Relaxed structures: Mg3CTe

In Mg3CTe, one Te atom in 8 was replaced by Se or Bi. All runs used one cell of 40 atoms, in which the atoms and the lattice relaxed.

Se substituting for Te in Mg3CTe (Pm-3m), 1 in 8, relaxed in PBEsol (VASP):
{"group": "Pm-3m", "cell": {"a": 8.891}, "sites": [["C", "8g", 0.2491, 0.2491, 0.2491], ["Mg", "12i", 0, 0.2473, 0.2473], ["Mg", "12j", 0.2489, 0.2489, 0.5], ["Se", "1a", 0, 0, 0], ["Te", "1b", 0.5, 0.5, 0.5], ["Te", "3c", 0, 0.5, 0.5], ["Te", "3d", 0, 0, 0.5]]}

Bi substituting for Te in Mg3CTe (Pm-3m), 1 in 8, relaxed in PBEsol (VASP):
{"group": "Pm-3m", "cell": {"a": 8.925}, "sites": [["Bi", "1a", 0, 0, 0], ["C", "8g", 0.2509, 0.2509, 0.2509], ["Mg", "12i", 0, 0.248, 0.248], ["Mg", "12j", 0.2495, 0.2495, 0.5], ["Te", "1b", 0.5, 0.5, 0.5], ["Te", "3c", 0, 0.5, 0.5], ["Te", "3d", 0, 0, 0.5]]}
